Relaxed structures: Ba2OBr2

In Ba2OBr2, every Br atom was replaced by Cl or I. Each began in the structure of Ba2OBr2, and the atoms and the lattice relaxed within its symmetry.

Ba2OCl2 (Cmmm), unstable to distortion according to a learned potential, relaxed in PBE (VASP):
{"group": "Cmmm", "cell": {"a": 5.259, "b": 14.966, "c": 3.705}, "sites": [["Ba", "4j", 0, 0.3788, 0.5], ["Cl", "4i", 0, 0.1739, 0], ["O", "2b", 0, 0.5, 0]]}

Ba2OCl2 (Cmmm), held on the lattice of Ba2OBr2, relaxed in PBE (VASP):
{"group": "Cmmm", "cell": {"a": 5.641, "b": 15.032, "c": 3.78}, "sites": [["Ba", "4j", 0, 0.3782, 0.5], ["Cl", "4i", 0, 0.1771, 0], ["O", "2b", 0, 0.5, 0]]}
